Relaxed crystal structures

Ca4PtGa3 (Pmm2), relaxed in r2SCAN:
{"group": "Pmm2", "cell": {"a": 4.233, "b": 4.323, "c": 11.084}, "sites": [["Ca", "1a", 0, 0, 0], ["Ca", "1b", 0, 0.5, 0.2962], ["Ca", "1c", 0.5, 0, 0.5157], ["Ca", "1d", 0.5, 0.5, 0.7954], ["Pt", "1a", 0, 0, 0.7099], ["Ga", "1b", 0, 0.5, 0.5946], ["Ga", "1c", 0.5, 0, 0.22], ["Ga", "1d", 0.5, 0.5, 0.0835]]}

Ca4PtGa3 (Amm2), relaxed in r2SCAN:
{"group": "Amm2", "cell": {"a": 8.543, "b": 4.324, "c": 11.032}, "sites": [["Ca", "2a", 0, 0, 0.145], ["Ca", "2b", 0.5, 0, 0.1434], ["Ca", "4c", 0.2388, 0, 0.8584], ["Pt", "2a", 0, 0, 0.4439], ["Ga", "2b", 0.5, 0, 0.427], ["Ga", "4c", 0.2519, 0, 0.5632]]}

Ca2Pt2Si (Fdd2), relaxed in r2SCAN:
{"group": "Fdd2", "cell": {"a": 9.749, "b": 15.252, "c": 5.632}, "sites": [["Ca", "16b", 0.0826, 0.2036, 0], ["Pt", "16b", 0.0928, 0.1283, 0.4974], ["Si", "8a", 0, 0, 0.2968]]}

Ca2Pt2Al (Fdd2), relaxed in r2SCAN:
{"group": "Fdd2", "cell": {"a": 9.946, "b": 15.282, "c": 5.683}, "sites": [["Ca", "16b", 0.0812, 0.2011, 0], ["Pt", "16b", 0.0872, 0.1278, 0.4987], ["Al", "8a", 0, 0, 0.2742]]}

Ca3Pt2Ga2 (Pbcm), relaxed in r2SCAN:
{"group": "Pbcm", "cell": {"a": 5.76, "b": 7.873, "c": 13.784}, "sites": [["Ca", "4d", 0.1304, 0.2422, 0.25], ["Ca", "8e", 0.3571, 0.6067, 0.5984], ["Pt", "8e", 0.1386, 0.5306, 0.0934], ["Ga", "4c", 0.1192, 0.25, 0], ["Ga", "4d", 0.3552, 0.5904, 0.25]]}

Ca11Pt4In9 (Cmmm), relaxed in r2SCAN:
{"group": "Cmmm", "cell": {"a": 14.705, "b": 22.215, "c": 3.77}, "sites": [["Ca", "2a", 0, 0, 0], ["Ca", "4g", 0.3098, 0, 0], ["Ca", "4i", 0, 0.1624, 0], ["Ca", "4i", 0, 0.3745, 0], ["Ca", "8p", 0.2438, 0.1709, 0], ["Pt", "8q", 0.1522, 0.3989, 0.5], ["In", "2c", 0.5, 0, 0.5], ["In", "8q", 0.103, 0.2676, 0.5], ["In", "8q", 0.1501, 0.0705, 0.5]]}

Ca3PtBi2 (Pnma), relaxed in r2SCAN:
{"group": "Pnma", "cell": {"a": 12.542, "b": 4.643, "c": 12.004}, "sites": [["Ca", "4c", 0.0553, 0.25, 0.1245], ["Ca", "4c", 0.2374, 0.25, 0.7991], ["Ca", "4c", 0.384, 0.25, 0.0448], ["Pt", "4c", 0.1219, 0.25, 0.3664], ["Bi", "4c", -0.0009, 0.25, 0.6968], ["Bi", "4c", 0.3067, 0.25, 0.5004]]}

Ca2Pt2Si (C2/c), relaxed in r2SCAN:
{"group": "C2/c", "cell": {"a": 9.558, "b": 5.687, "c": 7.743, "beta": 101.08}, "sites": [["Ca", "8f", 0.1532, 0.1245, 0.1529], ["Pt", "8f", 0.1244, 0.367, 0.5036], ["Si", "4e", 0, 0.5964, 0.25]]}
